Relaxed surfaces of La2Sc2O5 (Imma)

Miller indices refer to the conventional cell with roughly a = 5.7 Å, b = 16.2 Å, c = 5.8 Å. A slab's termination, or an adsorbate's site, needn't be the most stable one. Unless it was free, the lattice is the bulk crystal's, which may come from another functional.

A (121) slab (24 La, 60 O and 24 Sc atoms), relaxed in r2SCAN with the first 38 atoms held:
108
Lattice="8.994 0 0 0.0749 16.145 0 0 0 26.4606" pbc="T T F"
O 7.037 3.665 11.427
O 7.074 11.738 11.427
O 8.573 6.056 11.771
O 8.61 14.129 11.771
Sc 0 0 11.997
O 4.497 0 11.997
Sc 0.019 4.036 11.997
Sc 0.037 8.073 11.997
O 4.534 8.073 11.997
Sc 0.056 12.109 11.997
O 0.459 2.016 12.223
O 0.496 10.089 12.223
O 1.995 4.407 12.567
O 2.032 12.48 12.567
La 6.296 6.081 12.848
La 6.334 14.153 12.848
La 6.247 1.975 12.91
La 6.284 10.048 12.91
O 1.672 7.685 13.24
O 1.71 15.757 13.24
O 7.676 8.058 13.575
O 7.714 16.13 13.575
Sc 3.645 4.097 13.732
Sc 3.682 12.17 13.732
O 3.601 2.001 13.801
O 3.638 10.074 13.801
Sc 3.594 7.978 13.87
Sc 3.631 16.051 13.87
O 8.556 4.018 14.026
O 8.594 12.09 14.026
O 5.567 4.391 14.361
O 5.604 12.463 14.361
La 0.955 2.028 14.692
La 0.992 10.1 14.692
La 0.942 5.995 14.753
La 0.98 14.067 14.753
O 5.244 7.668 15.034
O 5.281 15.741 15.034
O 1.346 6.074 8.1
O 8.599 0.021 8.179
O 1.397 10.09 8.194
O 1.589 14.029 8.308
Sc 1.729 16.129 8.42
O 1.595 2.121 8.453
Sc 1.917 4.136 8.472
Sc 1.841 8.082 8.455
Sc 1.955 12.071 8.482
O 6.995 4.053 8.678
O 7.066 12.169 8.699
O 3.538 0.056 9.322
La 8.176 2.058 9.276
La 8.246 14.156 9.316
La 8.163 5.968 9.363
La 8.186 10.217 9.388
O 3.448 8.179 9.545
O 3.456 4.19 9.655
O 3.494 12.081 9.684
O 0.624 4.098 9.977
Sc 5.527 4.052 10.044
O 0.691 12.066 10.005
Sc 5.573 12.157 10.041
O 0.743 8.035 10.066
Sc 5.405 8.112 10.127
Sc 5.315 0.061 10.178
O 5.691 6.096 10.392
O 5.688 14.167 10.379
O 1.294 16.059 10.393
O 7.255 0.472 10.823
La 2.687 2.018 10.906
O 7.19 8.67 10.966
La 2.891 14.201 11.001
La 2.926 6.072 11.139
La 2.821 10.159 11.127
O 2.396 4.132 15.403
Sc 7.217 8.005 15.546
O 2.521 12.197 15.519
O 6.736 1.995 15.604
Sc 7.196 4.016 15.588
O 6.807 10.059 15.593
Sc 7.171 12.083 15.613
Sc 7.241 16.101 15.558
O 7.766 6.053 15.715
O 7.781 14.11 15.72
O 0.109 0.423 16.24
O 0.176 8.524 16.246
La 4.517 14.194 16.648
La 4.427 5.795 16.712
O 8.871 3.497 16.804
La 4.643 9.525 16.79
La 4.512 1.787 16.895
O 8.906 11.633 16.904
O 1.39 5.957 17.322
Sc 1.774 12.05 17.333
Sc 1.824 3.902 17.375
O 6.367 4.534 17.421
O 6.207 12.636 17.384
O 1.428 14.054 17.369
Sc 1.835 7.942 17.465
Sc 1.825 16.062 17.482
O 6.765 7.943 17.638
O 6.76 15.937 17.62
O 3.714 3.733 17.778
O 3.794 7.736 17.82
O 3.775 15.991 17.836
La 7.972 1.791 18.036
La 7.997 5.933 18.072
La 8.092 9.748 18.123
La 7.933 14.011 18.075

A (170) slab (20 La, 50 O and 20 Sc atoms), relaxed in r2SCAN with the first 36 atoms held:
90
Lattice="5.7376 0 0 -2.8688 21.4388 0 0 0 26.1259" pbc="T T F"
O 1.434 3.756 11.013
O 4.303 0.747 11.145
Sc 0 2.251 11.079
O 1.434 12.971 11.079
O -2.334 17.668 11.335
La 0.049 17.656 11.304
Sc 2.979 11.654 11.612
O 3.404 5.641 11.888
La 0.049 5.653 11.919
O 1.434 1.124 12.078
O 1.434 10.338 12.144
Sc 0 21.058 12.144
O 1.434 19.553 12.21
O -0.535 15.036 12.4
La 2.82 15.023 12.369
Sc -0.11 9.022 12.676
La 2.82 3.021 12.984
O 5.202 3.009 12.952
O -1.434 19.93 13.142
O 1.434 7.706 13.208
Sc 2.869 18.426 13.208
O 1.434 16.921 13.274
La 0.049 12.391 13.433
O 3.404 12.404 13.464
Sc 2.979 6.39 13.741
La 0.049 0.389 14.048
O 3.404 0.376 14.017
O -1.434 17.298 14.207
O 1.434 5.074 14.273
O 1.434 14.289 14.339
Sc 0 15.793 14.273
O -0.535 9.771 14.529
La 2.82 9.759 14.498
Sc -0.11 3.758 14.805
La -0.049 19.196 15.112
O 2.334 19.183 15.081
O 2.751 11.722 7.065
Sc 2.902 10.033 7.978
O 0.992 21.154 8.235
O 2.341 3.747 8.269
La 0.144 3.892 8.405
O 4.476 9 8.479
La 3.079 13.276 8.524
Sc -0.005 19.535 8.487
O -0.331 13.058 8.846
O 4.66 5.822 8.995
O 1.455 9.073 8.956
Sc 0.01 7.57 9.062
O 0.538 1.607 9.176
La 2.866 1.522 9.261
O 1.387 18.47 9.381
Sc 2.819 17.023 9.556
O 3.212 11.125 9.657
O 1.573 6.396 9.824
La 0.008 10.979 9.792
Sc 2.967 4.918 9.877
La 2.69 20.446 10.096
O 4.32 3.383 10.186
O -0.676 20.309 10.213
Sc -0.015 14.294 10.442
O 1.468 15.77 10.351
La 2.839 8.234 10.847
O -0.46 7.95 10.959
O 1.433 2.39 15.232
O -1.413 14.645 15.235
Sc 2.869 13.15 15.273
O 1.47 11.587 15.43
La 0.094 6.987 15.548
O 3.486 7.349 15.577
Sc 2.876 1.071 15.94
O -1.449 21.045 16.074
O -1.407 12.046 16.232
La 2.981 16.451 16.154
O 0.584 16.425 16.315
O 1.261 8.908 16.47
Sc -0.083 10.483 16.526
La 2.787 4.421 16.56
O -0.468 4.309 16.738
Sc 2.893 19.823 16.878
La 0.071 13.838 17.103
O -1.428 18.334 17.081
O 2.344 13.83 17.179
Sc 2.736 7.971 17.312
O 1.793 6.278 17.483
O 3.941 9.634 17.513
La 5.422 2.163 17.588
O 3.176 2.329 17.579
Sc 0.055 17.42 17.935
O 0.629 11.653 18.104
La 2.836 11.678 18.124

A (152) slab (24 La, 60 O and 24 Sc atoms), relaxed in r2SCAN with the first 40 atoms held:
108
Lattice="12.0576 0 0 5.3996 10.8433 0 0 0 28.0325" pbc="T T F"
O 1.679 0.303 11.826
Sc 10.734 3.679 12.013
O 13.434 9.101 12.013
O 7.732 7.056 12.201
La 2.04 2.745 12.326
Sc 5.393 1.914 12.437
O 10.631 7.824 12.644
La 8.671 0.869 12.771
O 11.731 2.046 12.827
O 12.208 4.868 12.898
Sc 0 0 13.015
O 6.029 0 13.015
O 5.249 5.976 13.131
O 5.726 8.798 13.202
La 8.786 9.975 13.259
O 6.827 3.019 13.385
Sc 12.064 8.93 13.592
La 15.417 8.099 13.704
O 9.725 3.788 13.829
O 4.023 1.742 14.016
Sc 6.723 7.164 14.016
O 15.778 10.54 14.204
La 10.086 6.229 14.329
Sc 13.439 5.398 14.44
O 1.219 0.466 14.647
La 4.659 4.353 14.774
O 7.72 5.53 14.83
O 8.197 8.352 14.901
O 2.017 3.485 15.018
Sc 8.046 3.485 15.018
O 13.295 9.46 15.134
O 8.372 1.439 15.205
La 11.433 2.616 15.262
O 14.873 6.504 15.388
Sc 2.653 1.571 15.595
La 6.006 0.74 15.707
O 5.714 7.272 15.832
O 12.069 5.227 16.019
Sc 14.769 10.648 16.019
O 6.367 3.181 16.207
La 3.433 6.53 7.454
O 3.224 4.521 8.058
Sc 12.35 7.268 8.246
O 12.202 5.334 8.276
O 9.771 2.272 8.426
Sc 6.796 5.695 8.638
O 6.177 1.097 8.784
La 10.042 4.479 8.909
O 14.134 7.656 9.043
O 7.336 3.844 9.117
Sc 13.571 3.949 9.09
La 4.761 2.799 9.235
O 8.423 6.53 9.22
Sc 8.01 1.88 9.387
O 2.166 2.051 9.353
O 6.239 10.087 9.395
La 11.341 1.061 9.671
O 11.244 7.857 9.764
Sc 2.496 0.139 10.035
O 11.83 3.366 10.198
O 5.69 5.817 10.253
La 11.321 10.268 10.378
Sc 14.712 9.121 10.46
O 8.909 9.34 10.747
O 14.346 4.707 10.756
O 4.239 1.14 10.928
Sc 9.424 7.366 10.858
La 6.013 8.28 10.868
O 9.15 2.593 11.153
O 9.962 5.369 11.169
O 15.704 7.53 11.345
La 12.786 6.516 11.395
O 16.12 10.35 11.375
Sc 4.054 5.515 11.536
La 7.415 4.582 11.696
La 6.01 9.731 16.373
Sc 9.383 8.812 16.515
O 9.779 6.78 16.647
O 9.328 3.915 16.656
La 12.669 7.753 16.749
O 15.697 9.017 16.784
O 10.91 1.008 16.92
O 3.778 2.381 17.115
Sc 4.055 6.971 17.065
La 7.451 6.087 17.186
O 11.169 9.635 17.222
O 4.467 4.991 17.27
Sc 10.756 5.156 17.577
La 14.129 4.199 17.707
O 7.752 8.495 17.774
Sc 5.503 3.387 17.968
O 13.743 10.786 17.954
O 14.415 6.947 18.196
La 8.608 2.404 18.258
Sc 12.168 1.586 18.522
O 5.978 1.524 18.626
O 7.198 4.219 18.602
La 3.267 0.746 18.814
O 11.51 6.53 18.762
O 5.118 7.798 18.774
Sc 11.863 10.453 18.923
O 6.339 10.594 18.868
O 1.819 2.53 19.208
La 14.971 9.017 19.16
Sc 6.675 8.693 19.411
O 10.108 9.85 19.8
O 12.797 8.987 19.977
La 10.831 7.813 20.395

A (170) slab (20 La, 50 O and 20 Sc atoms), relaxed in r2SCAN with the first 42 atoms held:
90
Lattice="5.7376 0 0 -2.8688 21.4388 0 0 0 28.1888" pbc="T T F"
O 1.434 17.679 11.787
O 4.303 5.455 11.853
O -1.434 14.67 11.919
Sc 2.869 16.174 11.853
La -0.049 10.14 12.078
O 2.334 10.152 12.109
Sc 2.759 4.139 12.385
O -0.535 19.564 12.662
La 2.82 19.577 12.693
O 4.303 2.823 12.918
Sc 0 13.542 12.918
O 1.434 15.047 12.852
O -1.434 12.038 12.984
La 2.918 7.508 13.142
O 0.535 7.52 13.173
Sc 0.11 1.507 13.45
O 3.404 16.932 13.726
La 0.049 16.944 13.757
O 1.434 12.415 13.916
O 4.303 0.191 13.982
O 4.303 9.405 14.048
Sc 2.869 10.91 13.982
La -0.049 4.875 14.207
O 2.334 4.888 14.238
Sc -0.11 20.313 14.514
O -0.535 14.3 14.791
La 2.82 14.312 14.822
Sc 0 8.278 15.046
O 1.434 9.782 14.98
O 1.434 18.997 15.046
O 4.303 6.773 15.112
La 2.918 2.243 15.271
O 0.535 2.256 15.302
Sc 2.979 17.681 15.579
La 0.049 11.68 15.886
O 3.404 11.667 15.855
O 1.434 7.15 16.045
Sc 2.869 5.645 16.111
O 1.434 16.365 16.111
O 4.303 4.141 16.177
La 2.82 21.05 16.336
O -0.535 21.062 16.367
O 2.856 4.119 7.835
O 2.268 20.151 7.968
La 0.073 20.158 8.056
Sc 2.955 2.404 8.69
O 1.87 0.71 8.8
La 2.804 17.94 8.993
O 0.545 17.996 8.96
O 4.688 1.711 9.329
La 2.588 5.657 9.293
Sc -2.841 21.392 9.548
O 0.304 5.498 9.624
O -1.645 19.699 9.941
O 2.249 15.461 9.984
La 0.058 15.332 10.056
Sc 2.92 9.381 10.356
O 2.5 3.266 10.471
O 1.176 20.424 10.491
La -0.078 3.461 10.7
Sc -0.05 18.744 10.848
O -1.364 17.166 10.88
O 0.642 13.013 11.003
O 4.315 8.291 11.105
La 2.856 12.883 11.099
Sc 0.048 6.761 11.21
O 0.445 0.613 11.569
La 2.846 0.734 11.621
Sc 0.066 14.993 16.599
O 1.487 13.552 16.718
La 2.782 9.033 16.878
O -0.569 9.186 16.921
O 1.472 4.472 17.09
O -2.375 18.941 17.163
O 4.332 1.437 17.307
Sc -0.008 2.983 17.32
La -0.071 18.573 17.369
Sc 2.824 12.379 17.653
O 1.449 10.939 17.825
O 3.454 6.504 18.013
Sc 2.864 0.417 18.147
La 0.096 6.263 18.148
O 1.533 1.902 18.273
Sc 0.015 9.784 18.704
O 0.486 20.13 18.792
O 5.037 4.089 18.881
O 1.391 8.327 18.868
La 2.797 3.928 19.018
Sc 2.807 7.315 19.736
O 1.812 5.687 20.014

A (251) slab (24 La, 60 O and 24 Sc atoms), relaxed in r2SCAN with the first 42 atoms held:
108
Lattice="12.0576 0 0 5.3158 10.8846 0 0 0 27.6121" pbc="T T F"
La 10.044 6.335 11.737
O 7.69 4.053 11.811
O 16.377 9.496 11.811
O 3.34 2.841 11.997
Sc 9.369 2.841 11.997
O 12.027 8.283 11.997
O 11.049 1.628 12.184
O 7.678 7.07 12.184
La 14.01 10.231 12.258
O 5.207 5.332 12.44
Sc 13.397 6.763 12.458
La 12.756 3.405 12.701
O 9.224 9.364 12.925
Sc 0 0 12.995
O 8.15 1.521 13.065
La 4.618 7.479 13.289
Sc 3.976 4.122 13.532
O 12.167 5.552 13.55
La 3.363 0.653 13.733
O 9.696 3.814 13.806
O 6.325 9.257 13.806
O 5.346 2.602 13.993
Sc 8.004 8.044 13.993
O 14.033 8.044 13.993
O 0.997 1.389 14.179
O 9.684 6.831 14.179
La 7.329 4.55 14.253
O 15.899 10.536 14.435
Sc 6.717 1.082 14.453
La 11.391 8.609 14.696
O 2.543 3.682 14.92
Sc 10.692 5.203 14.99
O 6.785 6.725 15.061
La 9.994 1.798 15.285
Sc 14.668 9.325 15.527
O 10.801 10.756 15.546
La 14.056 5.857 15.728
O 11.701 3.575 15.801
O 8.331 9.018 15.801
Sc 1.323 2.363 15.988
O 7.352 2.363 15.988
O 3.981 7.805 15.988
La 9.729 10.644 7.947
O 8.387 8.912 8.149
O 6.952 2.056 8.231
Sc 5.333 3.129 8.199
O 11.802 9.814 8.294
O 10.87 2.925 8.416
Sc 9.299 7.253 8.61
O 3.867 1.974 8.782
La 8.792 3.646 8.776
O 14.968 7.115 8.824
Sc 7.708 0.326 9.115
La 12.914 7.842 9.258
O 5.421 9.901 9.263
Sc 11.938 4.299 9.45
O 8.328 5.878 9.599
O 14.42 9.865 9.679
La 11.328 1.029 9.826
O 5.613 4.223 9.777
Sc 16.074 8.561 9.903
O 8.94 1.791 10.201
O 13.119 2.836 10.206
O 9.939 8.137 10.249
La 3.437 5.432 10.332
O 5.491 7.211 10.365
Sc 2.726 1.669 10.474
La 7.221 9.079 10.518
O 12.907 5.738 10.603
O 6.755 0.155 10.821
O 10.559 4.17 10.907
Sc 6.697 5.716 10.937
O 14.958 7.433 11.424
O 1.564 0.362 11.547
La 6.039 2.301 11.465
Sc 10.613 9.74 11.469
O 11.786 6.563 16.119
La 5.985 9.796 16.203
O 2.94 1.143 16.268
O 9.113 4.867 16.343
Sc 5.37 6.334 16.562
La 4.745 2.889 16.714
O 12.097 1.085 17.031
O 13.296 8.814 17.034
Sc 9.36 10.321 17.035
O 3.828 5.123 17.225
La 8.676 7.015 17.274
Sc 8.01 3.556 17.47
O 10.478 8.742 17.589
O 6.286 7.817 17.692
La 7.266 0.265 17.821
O 9.639 2.314 17.785
O 1.686 3.39 17.928
Sc 11.891 7.39 17.93
O 4.804 0.897 18.21
La 11.355 4.038 18.156
Sc 10.685 0.672 18.478
O 13.601 6.387 18.477
O 7.695 10.079 18.458
O 10.542 6.057 18.591
La 15.1 8.456 18.63
O 6.799 2.72 18.801
Sc 2.804 4.883 18.861
La 2.572 1.451 19.055
O 14.338 10.51 19.185
Sc 6.467 8.805 19.33
O 3.928 3.381 19.652
La 5.937 4.151 20.174

A (130) slab (24 La, 60 O and 24 Sc atoms), relaxed in r2SCAN with the first 40 atoms held:
108
Lattice="11.4752 0 0 -2.8688 11.7114 0 0 0 27.3316" pbc="T T F"
O 4.303 1.725 11.717
O 10.041 1.725 11.717
Sc 2.869 7.581 11.717
Sc 8.606 7.581 11.717
O 0.535 4.13 12.196
La 2.918 4.106 12.172
O 6.273 4.13 12.196
La 8.655 4.106 12.172
O -1.434 6.203 12.326
O 4.303 6.203 12.326
Sc 2.759 0.693 12.692
Sc 8.497 0.693 12.692
O 1.434 6.894 13.057
O 7.172 6.894 13.057
La 0.049 8.991 13.211
O 3.404 8.968 13.187
La 5.786 8.991 13.211
O 9.142 8.968 13.187
Sc 0 5.516 13.666
Sc 5.738 5.516 13.666
O 1.434 11.372 13.666
O 7.172 11.372 13.666
La -0.049 2.041 14.121
La 5.689 2.041 14.121
O 2.334 2.064 14.145
O 8.071 2.064 14.145
O 4.303 4.138 14.274
O 10.041 4.138 14.274
Sc 2.979 10.339 14.64
Sc 8.716 10.339 14.64
O 1.434 4.829 15.006
O 7.172 4.829 15.006
O -0.535 6.903 15.135
O 5.202 6.903 15.135
La 2.82 6.926 15.16
La 8.558 6.926 15.16
Sc 2.869 3.451 15.614
Sc 8.606 3.451 15.614
O 1.434 9.307 15.614
O 7.172 9.307 15.614
Sc 5.598 0.09 8.087
O 9.587 6.389 8.146
La 8.573 8.475 8.344
La 1.893 0.898 8.406
O 3.886 10.237 8.427
La 2.759 8.161 8.451
O 6.431 7.923 8.616
O 0.582 8.126 8.561
O -1.643 10.524 8.82
Sc 2.941 4.679 8.882
Sc 8.623 4.889 8.853
O 1.067 11.302 8.948
O 6.973 10.861 8.99
O -0.074 1.358 9.337
O 6.3 1.111 9.538
La 8.892 1.149 9.453
Sc 5.653 9.552 9.61
Sc 0.011 9.699 9.754
O 10.023 4.042 9.939
La -0.22 6.341 10.018
O 4.338 4.158 10.08
O 2.242 6.106 10.062
La 5.704 6.254 10.277
O 8.035 5.974 10.408
O 4.249 8.201 10.365
O -1.518 8.33 10.38
Sc 5.753 2.745 10.655
Sc 0.032 2.809 10.698
O 1.56 9.005 10.993
O 7.134 8.947 11.104
La 8.572 10.967 11.062
O 5.223 11.053 11.177
La 2.809 11.135 11.319
O -0.503 10.769 11.522
O 0.503 0.263 15.809
La 5.797 11.609 16.012
O 4.341 2.085 16.228
O 3.384 11.691 16.154
La 2.903 0.065 16.27
O 9.915 2.027 16.338
Sc -0.032 8.223 16.634
Sc 5.723 8.287 16.677
O 3.44 5.058 16.924
O 1.518 2.702 16.952
O 7.226 2.831 16.967
La 5.771 4.778 17.055
La 0.22 4.691 17.313
O 9.233 4.926 17.269
O 7.138 6.874 17.252
O 1.452 6.99 17.392
Sc -0.011 1.333 17.578
Sc 5.823 1.48 17.722
O 5.175 9.921 17.794
La 2.583 9.883 17.878
O 0.074 9.674 17.994
O 4.502 0.171 18.342
O 7.54 11.441 18.384
O 1.643 0.508 18.511
Sc 2.852 6.143 18.479
Sc 8.534 6.353 18.45
O 5.044 3.109 18.715
O -0.582 2.906 18.771
O 7.589 0.795 18.905
La 8.716 2.871 18.88
La -1.893 10.134 18.926
La 2.903 2.558 18.988
O 1.889 4.643 19.186
Sc 5.877 10.942 19.244
